Relaxed surfaces of Ga3AsSe3 (R3m)

Miller indices refer to the conventional cell with roughly a = 7.7 Å, c = 9.5 Å. A slab's termination, or an adsorbate's site, needn't be the most stable one. Unless it was free, the lattice is the bulk crystal's, which may come from another functional.

A (02-21) slab (4 As, 12 Ga and 12 Se atoms), relaxed in r2SCAN+rVV10 with the first 8 atoms held:
28
Lattice="7.7519 0 0 -3.8493 6.7287 0 0 0 26.4764" pbc="T T F"
Se 3.883 2.244 11.022
Ga -1.921 5.61 13.159
Ga -0.094 2.19 13.318
Ga 1.955 5.722 13.318
As 5.515 1.297 13.95
Se 2.035 1.187 14.028
Se 3.883 4.373 14.028
Se 0.007 4.492 14.196
Se 7.719 0.019 7.11
Ga 2.041 1.054 7.508
Ga 4.002 4.434 7.508
As 1.753 3.48 7.583
Se -1.758 3.249 7.741
Se 0.209 6.641 7.741
Ga 1.947 3.367 9.998
Ga -1.901 3.465 10.092
Ga -0.05 6.658 10.092
As -2.18 5.761 10.801
Se 0.016 2.109 10.888
Se 2.08 5.668 10.888
Ga 5.824 1.118 16.295
Ga 1.845 1.235 16.414
Ga 3.747 4.514 16.414
Se 3.846 0.049 17.437
Se 5.77 3.366 17.437
Se 7.726 0.015 17.456
As 1.789 3.459 17.5
Ga 3.751 2.32 18.321

A (11-20) slab (8 As, 24 Ga and 24 Se atoms), relaxed in r2SCAN+rVV10:
56
Lattice="5.4909 0 0 -0.0753 15.5037 0 0 0 29.4971" pbc="T T F"
As 1.179 1.638 6.789
Se 1.294 5.962 6.937
Ga 0.479 3.784 7.329
Se 3.862 11.683 8.368
Ga 2.691 1.939 8.553
Se 4.18 7.842 8.749
Se 4.208 15.468 8.665
Ga 2.6 5.839 8.906
Se 4.123 3.905 8.991
Ga 2.979 9.799 9.353
Ga 2.851 13.592 9.375
Se 1.375 2.039 10.773
As 1.175 5.539 10.844
Ga 0.036 7.629 10.834
Ga 0.019 15.497 10.777
Se 1.177 9.854 10.892
As 1.017 13.286 10.856
Se 4.174 3.9 12.689
Ga 2.652 5.835 12.701
Se 4.089 11.655 12.704
Ga 2.557 13.606 12.71
Se 4.17 0.016 12.838
Ga 2.643 1.962 12.845
Se 4.135 7.798 12.877
Ga 2.601 9.725 12.975
As 1.121 1.662 14.704
Ga 0.033 3.811 14.731
Se 1.253 5.949 14.74
As 1.084 9.414 14.793
Ga -0.005 11.562 14.766
Se 1.215 13.701 14.757
Ga 2.638 1.973 16.522
Se 4.173 0.047 16.62
Se 4.132 7.768 16.659
Ga 2.605 9.714 16.652
Se 4.127 3.903 16.793
Ga 2.595 5.854 16.787
Se 4.136 11.652 16.808
Ga 2.614 13.587 16.796
Se 1.215 2.102 18.605
As 1.055 5.534 18.641
Ga 0.057 7.745 18.72
Se 1.338 9.791 18.724
As 1.137 13.291 18.653
Ga -0.001 15.381 18.663
Ga 3.017 2.047 20.144
Ga 2.888 5.841 20.122
Se 4.086 11.657 20.506
Ga 2.562 13.59 20.591
Se 4.218 0.091 20.748
Se 4.246 7.717 20.832
Ga 2.653 9.691 20.944
Se 3.899 3.931 21.129
Ga 0.441 11.536 22.168
Se 1.257 13.714 22.56
As 1.142 9.39 22.708

A (02-21) slab (8 As, 24 Ga and 24 Se atoms), relaxed in r2SCAN+rVV10 with the first 20 atoms held:
56
Lattice="7.7519 0 0 -0.0534 13.4574 0 0 0 26.635" pbc="T T F"
Se 1.814 3.419 11.013
Se 7.718 6.605 11.013
Se 5.663 10.148 11.013
Se 3.815 13.334 11.013
Se 3.842 6.724 11.181
Se 7.691 13.453 11.181
Ga 5.797 3.362 13.318
Ga 1.894 10.091 13.318
Ga 1.921 3.474 13.476
Ga 0.067 6.671 13.476
Ga 5.77 10.203 13.476
Ga 3.916 13.399 13.476
As 2.21 5.778 14.108
As 6.059 12.507 14.108
Se -0.007 2.125 14.187
Se 5.69 5.667 14.187
Se 3.842 8.853 14.187
Se 1.787 12.396 14.187
Se 3.869 2.244 14.355
Se -0.034 8.973 14.355
Ga 6.075 12.517 6.241
Se 0.028 4.54 7.177
Se 3.833 11.188 7.247
Ga 7.661 2.258 7.619
Ga 5.689 5.535 7.633
As 2.131 1.269 7.726
As 6.011 7.951 7.732
Ga 3.765 8.815 7.667
Ga 1.802 12.333 7.651
Se 5.607 1.135 7.892
Se 3.688 4.398 7.872
Se 1.736 7.755 7.879
Se 7.626 11.016 7.879
Ga 1.933 1.136 10.165
Ga 3.936 4.428 10.225
Ga 5.779 7.836 10.161
Ga 1.882 7.957 10.242
Ga 5.783 1.237 10.3
Ga 0.032 11.125 10.3
As 2.173 10.254 10.948
As 6.067 3.533 10.952
Ga 5.711 12.277 16.449
Ga 6.078 5.724 16.534
Ga 1.977 5.863 16.514
Ga 0.183 2.299 16.566
Ga 2.025 12.38 16.584
Ga 3.667 8.774 16.658
Se 1.526 8.037 17.363
Se 5.867 1.117 17.575
Se 0.131 4.493 17.588
Se 3.86 11.126 17.595
Se -0.038 11.245 17.604
As 2.098 1.164 17.672
Se 4.006 5.229 17.827
As 5.242 7.411 17.988
Ga 0.11 0.06 18.352

A (01-12) slab (4 As, 12 Ga and 12 Se atoms), relaxed in r2SCAN+rVV10 with the first 11 atoms held:
28
Lattice="5.4909 0 0 0 7.7786 0 0 0 27.7999" pbc="T T F"
Ga 2.67 2.042 11.143
Ga 2.67 5.737 11.143
Se 1.291 0 11.243
Ga 0.053 3.889 12.984
Se 4.173 1.842 13.078
Se 4.173 5.937 13.078
As 1.138 0 14.722
Ga 2.651 1.847 15.019
Ga 2.651 5.931 15.019
Se 1.272 3.889 15.119
Ga 0.034 0 16.86
Se 1.663 3.889 6.578
As 1.138 0 6.912
Ga 2.378 1.927 7.644
Ga 2.378 5.851 7.644
Ga 0.05 0 9.124
Se 4.212 2.075 9.168
Se 4.212 5.704 9.168
As 1.163 3.889 10.781
Se 4.156 2.037 16.895
Se 4.156 5.741 16.895
As 1.253 3.889 18.488
Ga 2.658 1.986 18.946
Ga 2.658 5.792 18.946
Se 1.219 0 18.996
Ga 5.1 3.889 20.204
Se 4.086 1.865 20.822
Se 4.086 5.914 20.822

A (10-14) slab (5 As, 15 Ga and 15 Se atoms), relaxed in r2SCAN+rVV10 with the first 14 atoms held:
35
Lattice="7.7786 0 0 0 9.5213 0 0 0 24.3969" pbc="T T F"
Ga 2.042 6.313 10.609
Ga 5.737 6.313 10.609
Se 2.048 8.777 10.721
Se 5.731 8.777 10.721
As 0 2.51 11.44
Ga 0 0.128 11.783
Se 3.889 2.265 11.78
Ga 1.847 3.147 12.844
Ga 5.931 3.147 12.844
Se 1.842 5.61 12.956
Se 5.937 5.61 12.956
As 3.889 8.865 13.676
Ga 3.889 6.483 14.018
Se 0 8.62 14.015
As 0 8.901 6.872
Se 3.889 8.948 6.887
Ga 1.993 0.64 7.509
Ga 5.786 0.64 7.509
Se 1.803 2.724 8.453
Se 5.975 2.724 8.453
As 3.889 5.741 9.2
Ga 0 8.204 9.153
Ga 3.889 3.323 9.389
Se 0 5.737 9.423
Ga 2.022 9.459 15.105
Ga 5.756 9.459 15.105
Se 2.079 2.457 15.274
Se 5.699 2.457 15.274
Ga 0 3.371 15.894
Se 3.889 5.409 16.298
Ga 1.858 6.628 16.926
Ga 5.92 6.628 16.926
As 0 5.185 17.444
Se 1.921 8.854 17.43
Se 5.857 8.854 17.43
